Relaxed structures: BaCd on amorphous Al2O3

The learned potential PET-MAD made the oxide and the electrode by melting and quenching. DFT then relaxed the atoms toward forces of 0.1 eV/Å.

A periodic stack of oxide and electrode (Al58Ba15Cd14O87), relaxed in r2SCAN:
174
Lattice="10.5 0 0 0 10.5 0 0 0 27.4583" pbc="T T T"
Al 2.88 6.156 0.121
O 6.309 3.848 0.241
O 9.129 4.638 0.286
Al 5.778 2.166 0.41
O 2.803 4.425 0.351
Al 0.34 0.784 0.47
O 4.035 1.68 0.545
O 6.598 6.31 0.474
O 1.681 10.086 0.719
Al 2.709 2.835 0.84
Al 3.523 10.421 0.752
Al 1.08 8.171 0.948
O 1.071 6.347 1
Al 5.73 7.841 1.111
Al 7.567 4.983 1.244
O 9.7 8.447 1.296
O 4.098 6.997 1.355
Al 10.275 5.331 1.48
O 4.949 9.623 1.519
O 6.33 1.673 2.015
O 10.271 1.399 2.093
O 8.826 6.157 2.267
O 2.512 2.64 2.6
O 1.932 8.234 2.577
O 7.896 9.939 2.569
Al 6.154 10.439 2.574
O 0.375 4.216 2.725
O 6.571 7.775 2.725
Al 8.44 8.121 2.683
O 7.422 4.253 2.877
Al 3.313 7.116 2.953
Al 0.788 2.493 3.127
Al 9.101 0.571 3.248
O 2.812 5.485 3.349
Al 6.633 2.759 3.388
Al 3.362 3.824 3.72
Al 0.893 8.593 3.946
Al 8.331 5.59 3.975
O 10.096 9.814 4.035
O 5.494 0.081 4.12
O 8.053 1.835 4.133
O 5.016 3.192 4.246
Al 1.039 5.213 4.172
O 8.596 7.461 4.357
O 4.252 7.746 4.411
Al 6.082 7.505 4.458
O 0.684 1.657 4.665
O 0.929 6.95 4.687
O 9.785 4.954 4.879
O 6.707 5.845 4.902
O 2.046 3.882 4.981
O 1.822 9.419 5.158
O 6.729 8.707 5.733
Al 3.271 8.607 5.752
Al 5.811 10.298 5.76
Al 0.246 10.485 5.767
Al 8.086 1.97 5.96
Al 1.6 2.391 6.043
Al 5.049 2.792 6.051
Al 8.396 7.946 6.104
O 6.33 1.493 6.304
O 9.259 0.811 6.434
O 3.436 2.21 6.501
Al 0.815 7.351 6.493
O 10.039 8.622 6.505
O 8.202 3.72 6.562
Al 9.886 4.529 6.626
Al 6.947 5.134 6.587
O 4.249 9.869 6.564
O 2.549 7.466 6.87
O 1.458 0.738 6.962
O 5.483 4.221 6.962
O 0.549 3.313 7.124
O 7.946 6.523 7.12
O 0.204 5.949 7.352
Al 3.19 0.677 7.585
Ba 2.756 5.017 7.994
Ba 10.184 1.44 8.961
Ba 5.123 8.602 9.143
Ba 9.253 6.635 9.625
Ba 5.909 2.538 9.837
Cd 2.947 0.514 10.329
Cd 4.828 5.804 10.968
Cd 2.339 7.465 11.091
Cd 7.713 10.055 11.112
Cd 9.351 3.68 12.063
Cd 4.875 9.838 12.357
Ba 2.518 3.466 12.495
Cd 6.424 4.415 12.832
Ba 0.656 10.188 12.924
Cd 0.435 6.306 13
Ba 7.7 7.505 13.886
Ba 7.169 1.453 14.277
Ba 3.654 7.143 14.491
Cd 3.708 0.573 14.69
Ba 10.32 3.868 15.624
Cd 6.128 4.624 15.913
Cd 3.563 3.219 15.986
Cd 0.338 7.509 16
Cd 9.364 10.053 16.335
Cd 5.603 9.468 16.389
Ba 2.078 0.246 17.853
Ba 7.839 6.99 18.061
Ba 2.989 6.141 18.409
Ba 7.048 0.882 19.339
O 3.546 8.704 20.049
O 1.202 5.343 20.087
O 6.575 7.669 20.307
O 1.158 10.332 20.294
O 0.22 2.57 20.392
Al 7.128 4.422 20.543
O 9.05 10.349 20.688
Al 4.9 7.888 20.838
Al 10.427 0.956 20.883
O 6.238 2.953 20.879
O 4.346 6.154 20.9
Al 1.02 3.896 21.108
O 9.429 7.344 21.07
Al 2.241 9.244 21.077
Al 0.461 6.45 21.206
Al 7.649 7.022 21.527
O 1.702 7.617 21.797
Al 9.294 9.023 21.784
O 2.601 3.583 21.927
Al 3.854 4.919 21.988
O 5.167 9.055 22.207
O 7.008 0.755 22.307
O 7.259 5.466 22.268
O 0.253 5.062 22.394
Al 5.935 2.302 22.505
O 7.819 8.443 22.636
O 2.449 10.191 22.594
O 10.134 1.247 22.715
O 4.842 3.835 23.033
O 4.467 1.313 23.067
O 10.379 9.254 23.135
Al 6.698 9.7 23.148
Al 8.431 1.419 23.277
Al 4.108 9.96 23.344
Al 3.257 2.585 23.375
O 7.442 2.922 23.428
Al 2.351 7.275 23.442
O 3.349 5.844 23.462
Al 0.987 0.25 23.585
Al 7.373 4.641 23.842
Al 0.06 5.359 24.109
O 1.8 1.76 24.191
O 0.808 6.957 24.318
O 3.279 8.506 24.28
O 8.149 0.209 24.536
O 5.591 9.82 24.519
Al 4.294 4.913 24.68
O 8.879 5.11 24.681
Al 10.417 8.493 24.743
O 3.301 3.474 25.005
O 6.107 4.975 25.043
O 1.119 9.783 25.205
O 0.598 4.249 25.41
Al 1.724 2.888 25.586
O 8.966 2.506 25.834
Al 2.618 9.025 25.828
O 9.293 8.089 25.933
Al 8.216 1.023 26.083
Al 9.421 4.097 26.092
Al 5.752 9.937 26.244
O 4.17 5.886 26.251
O 3.976 9.889 26.571
O 6.5 1.031 26.694
Al 5.759 5.296 26.765
O 2.184 7.784 26.963
O 9.296 0.143 27.213
O 1.369 2.135 27.218
O 6.813 8.861 27.282
Al 8.688 8.912 27.293

A periodic stack of oxide and electrode (Al58Ba15Cd14O87), relaxed in r2SCAN:
174
Lattice="10.5 0 0 0 10.5 0 0 0 27.2617" pbc="T T T"
O 4.927 2.09 0.1
O 4.28 5.017 0.052
O 7.159 3.689 0.314
O 0.005 7.026 0.271
O 6.261 10.069 0.298
Al 6.124 8.365 0.36
Al 5.456 3.765 0.504
O 0.706 1.315 0.731
O 7.869 7.891 0.766
Al 0.906 3.084 0.947
Al 2.771 4.986 1.016
Al 6.063 1.027 1.119
O 4.718 8.042 1.337
O 0.899 9.186 1.277
Al 8.247 3.214 1.574
O 2.522 3.346 1.742
O 7.729 1.462 1.846
O 10.002 3.608 1.919
O 1.99 6.213 2.028
Al 0.66 7.503 2.005
Al 1.127 0.218 2.119
O 5.113 3.832 2.3
Al 8.04 7.487 2.47
O 5.055 1.186 2.602
O 9.57 6.642 2.738
Al 3.751 2.546 2.753
O 6.508 6.673 2.839
O 2.621 0.714 2.889
O 7.894 4.362 2.88
Al 8.416 0.316 3.033
Al 4.918 7.524 2.952
O 10.202 0.264 3.16
Al 6.247 4.911 3.16
O 7.898 9.075 3.336
Al 9.652 4.875 3.365
Al 4.126 0.017 3.542
O 4.044 6.197 3.718
Al 2.233 6.22 3.839
O 1.276 7.799 3.84
O 4.732 8.921 4.068
O 0.818 5.046 4.204
O 3.291 3.09 4.434
O 8.326 0.969 4.679
O 6.06 4.96 4.885
Al 10.243 0.444 4.955
O 0.281 2.126 5.099
O 4.21 0.722 5.15
O 9.016 4.511 5.161
Al 7.963 8.781 5.158
Al 0.631 8.438 5.393
Al 1.789 2.967 5.463
Al 4.452 5.684 5.546
O 9.59 9.334 5.491
O 7.907 7.116 5.59
O 1.37 10.107 5.563
Al 7.551 5.417 5.728
O 2.626 5.91 5.676
Al 4.367 2.467 5.835
Al 5.097 8.889 5.927
Al 0.917 5.587 5.986
O 6.731 9.778 6.038
Al 9.674 3.147 6.104
Al 7.363 1.118 6.179
Al 2.871 0.207 6.262
O 5.037 7.174 6.319
O 6.012 2.229 6.507
O 0.387 7.135 6.541
O 2.724 1.956 6.678
O 0.774 3.958 6.677
O 4.411 4.168 6.671
O 8.689 2.038 7.031
O 3.802 9.457 7.002
O 7.336 4.84 7.362
Al 5.896 3.827 7.703
Ba 8.508 7.069 8.419
Ba 3.377 7.391 8.457
Ba 2.582 3.261 9.025
Ba 8.567 2.879 9.624
Cd 5.443 4.624 10.386
Cd 0.481 5.608 10.687
Cd 6.234 7.393 11.344
Ba 0.194 9.789 11.352
Ba 5.391 0.361 11.457
Cd 0.755 2.808 11.85
Cd 8.975 6.908 12.268
Cd 3.618 3.399 12.578
Ba 3.107 6.849 13.014
Cd 8.899 1.36 13.301
Ba 6.905 4.257 13.531
Ba 2.003 1.052 14.646
Ba 10.467 4.82 14.744
Cd 0.253 8.413 14.655
Ba 7.184 8.899 14.773
Cd 5.418 1.521 14.916
Cd 3.27 4.145 15.591
Cd 8.252 1.856 16.042
Cd 5.277 5.973 16.221
Cd 10.068 10.296 16.828
Cd 7.721 4.609 17.164
Ba 2.331 7.963 17.637
Ba 5.315 2.41 18.34
Ba 0.692 3.305 18.509
Ba 6.945 7.505 19.182
Al 8.356 4.222 19.869
O 4.234 7.325 20.175
O 1.546 7.555 20.248
O 9.307 2.79 20.268
O 2.339 4.722 20.299
O 5.907 9.621 20.404
Al 2.813 6.371 20.641
O 6.043 2.05 20.709
O 1.264 2.074 20.973
Al 9.455 6.324 21.029
O 3.043 9.883 21.044
O 8.79 7.979 21.147
Al 4.543 8.799 21.116
Al 1.47 8.991 21.204
O 0.201 10.216 21.186
Al 6.598 0.49 21.265
Al 9.972 1.562 21.328
O 7.999 5.223 21.397
O 8.351 0.476 21.483
O 3.63 2.421 21.484
Al 2.208 3.522 21.532
Al 2.578 0.992 21.642
Al 9.199 9.482 21.877
Al 5.269 3.003 22.003
O 5.313 4.805 22.105
O 2.898 6.279 22.446
O 10.307 6.212 22.627
Al 7.082 4.804 22.842
O 4.853 8.165 22.77
O 5.853 0.243 22.882
O 7.025 2.952 22.936
O 1.359 8.508 22.926
O 10.086 2.171 23.091
Al 4.68 6.272 23.061
Al 1.397 6.774 23.236
O 1.956 0.64 23.26
O 2.011 3.576 23.321
O 9.524 9.653 23.641
O 6.477 6.25 23.721
Al 8.562 2.666 23.807
O 4.804 2.79 23.816
Al 0.813 9.871 24.048
Al 6.01 1.511 24.144
O 8.601 4.446 24.098
Al 5.242 9.4 24.143
Al 1.251 2.053 24.166
Al 9.637 5.83 24.248
Al 3.45 3.721 24.426
O 4.032 5.433 24.64
O 7.759 1.316 24.748
O 6.979 9.009 24.734
O 0.824 6.079 24.817
Al 7.052 7.252 24.999
Al 8.413 10.145 24.967
O 4.917 0.453 25.117
O 0.444 0.868 25.228
O 8.768 6.987 25.349
O 4.201 8.329 25.269
O 2.713 2.467 25.475
O 1.217 8.974 25.558
Al 4.321 6.462 26.105
Al 3.776 1.212 26.232
Al 2.82 8.757 26.263
O 6.02 6.998 26.403
O 9.34 9.671 26.44
Al 1.137 6.174 26.524
O 2.695 6.986 26.742
Al 0.676 10.4 26.727
Al 9.2 7.957 26.853
O 2.761 10.423 26.875
O 1.366 4.552 27.189

A periodic stack of oxide and electrode (Al58Ba15Cd14O87), relaxed in r2SCAN:
174
Lattice="10.5 0 0 0 10.5 0 0 0 28.0805" pbc="T T T"
O 1.947 1.454 0.031
O 8.064 9.665 0.182
Al 3.806 1.269 0.312
O 4.695 2.803 0.394
O 5.746 7.542 0.451
Al 2.087 5.522 0.591
Al 9.329 5.328 0.666
Al 4.484 8.797 0.74
O 5.13 10.445 0.669
Al 6.339 3.194 0.932
O 8.704 3.635 0.932
Al 9.869 9.671 0.863
Al 6.84 0.021 1.107
O 7.245 1.703 1.131
O 1.254 9.554 1.103
O 8.275 6.514 1.217
O 9.97 0.903 1.255
O 0.448 5.134 1.272
O 2.272 7.135 1.339
Al 1.357 0.762 1.61
Al 6.634 6.448 1.617
O 5.85 4.814 1.742
Al 8.942 2.169 2.06
O 2.651 4.47 2.076
O 3.094 1.258 2.155
O 9.546 8.738 2.317
O 4.067 8.85 2.489
Al 4.284 4.71 2.634
O 6.842 9.68 2.733
Al 1.021 4.264 2.766
O 0.131 2.749 2.867
Al 2.901 7.567 2.916
O 6.833 7.112 3.29
Al 8.073 8.443 3.255
O 0.878 0.177 3.426
O 4.13 6.32 3.424
O 8.018 2.012 3.542
Al 0.216 9.059 3.621
Al 5.24 9.654 3.614
Al 3.691 1.918 3.68
O 4.617 3.489 3.862
O 5.12 0.864 4.115
O 1.619 7.998 4.093
Al 0.699 1.714 4.23
O 1.022 4.897 4.412
Al 5.5 6.879 4.469
O 2.261 2.436 4.608
Al 6.832 1.53 4.683
O 9.228 8.639 4.655
O 5.186 8.518 4.949
O 8.657 4.903 5.519
O 5.859 5.536 5.545
O 10.23 1.458 5.619
Al 5.149 3.892 5.581
O 7.417 0.22 5.706
Al 10.297 5.164 5.707
Al 2.269 4.337 5.809
Al 1.678 7.498 5.879
O 6.4 2.724 5.964
O 2.59 6.066 6.231
O 0.021 6.858 6.256
Al 8.93 0.559 6.447
Al 9.218 8.063 6.351
O 3.723 3.649 6.514
Al 7.425 5.566 6.514
O 0.712 3.942 6.755
O 7.713 7.299 6.776
O 1.812 8.813 6.994
Al 0.047 2.348 7.172
O 9.604 9.594 7.195
Ba 5.994 9.219 7.374
O 8.806 2.041 7.526
Al 7.137 2.755 7.741
O 1.025 1.139 7.948
O 7.122 4.54 7.905
Al 0.817 9.819 8.149
Ba 3.391 1.91 8.551
Ba 2.397 6.841 9.016
Cd 6.469 1.343 10.135
Ba 6.401 5.332 10.303
Cd 4.914 9.085 10.595
Cd 3.051 3.511 11.487
Ba 1.703 9.805 12.098
Cd 2.191 6.142 12.44
Cd 4.6 1.204 12.55
Ba 10.403 3.294 12.536
Cd 7.101 2.659 12.741
Ba 7.477 9.565 13.049
Cd 4.413 7.8 13.39
Cd 7.743 5.529 13.663
Ba 4.461 4.285 14.483
Ba 0.285 6.942 15.408
Cd 0.103 0.065 15.654
Cd 6.61 7.223 15.693
Cd 1.398 2.732 15.929
Ba 4.048 10.346 15.909
Ba 8.296 2.742 16.322
Cd 3.854 6.795 16.849
Cd 8.218 9.45 17.006
Cd 4.878 3.051 17.602
Ba 6.948 6.238 19.031
Ba 1.961 4.408 19.079
Ba 0.693 0.154 19.581
Ba 6.693 0.717 19.855
O 9.3 5.382 19.866
Al 9.081 3.591 19.989
O 10.474 2.541 20.68
Al 10.062 6.636 20.829
O 0.274 8.302 20.982
O 1.095 5.738 21.108
O 3.816 3.621 21.163
O 8.977 0.259 21.505
O 2.516 0.806 21.639
O 8.591 7.412 21.693
O 8.392 3.357 21.841
O 6.429 5.606 21.774
Al 9.475 1.903 22.004
Al 2.893 2.434 22.122
Al 4.908 4.64 22.107
Al 9.091 9.137 22.255
Al 3.861 10.228 22.263
Al 1.257 8.231 22.448
O 2.964 8.583 22.355
Al 1.968 5.331 22.547
O 3.714 5.816 22.687
Al 7.425 4.46 22.784
Al 7.193 7.157 22.846
O 1.847 3.631 23.063
O 5.938 3.621 23.271
O 0.075 9.234 23.33
Al 3.877 7.456 23.43
O 5.605 7.716 23.409
O 7.665 8.969 23.397
O 1.35 6.741 23.46
O 3.76 2.161 23.633
O 9.627 1.835 23.79
O 7.89 5.791 23.924
Al 6.045 9.417 24.143
O 4.316 9.985 24.076
Al 5.361 2.291 24.368
O 6.695 1.072 24.611
Al 2.841 3.369 24.712
Al 10.389 3.038 24.93
O 10.279 4.801 24.851
Al 8.429 1.081 24.99
O 2.505 5.088 25.144
O 3.365 7.67 25.125
Al 0.068 9.14 25.084
Al 0.998 6.132 25.157
O 10.148 7.374 25.278
Al 8.877 6.082 25.434
O 1.475 2.41 25.475
O 4.46 3.248 25.63
O 9.056 10.011 25.609
Al 3.816 9.41 25.812
O 1.493 9.891 25.782
O 5.664 8.931 25.93
O 9.028 2.43 26.071
O 5.168 5.93 26.281
Al 3.364 6.234 26.259
O 7.769 7.328 26.306
Al 1.98 0.968 26.42
O 3.71 0.607 26.577
Al 6.055 7.372 26.681
Al 8.626 8.759 26.858
O 9.061 5.129 26.992
O 1.616 6.615 26.985
Al 4.882 4.163 27.059
Al 8.349 3.534 27.227
O 6.645 3.805 27.341
O 3.333 8.626 27.513
O 10.242 8.55 27.578
O 3.438 5.04 27.683
Al 1.582 8.233 27.989
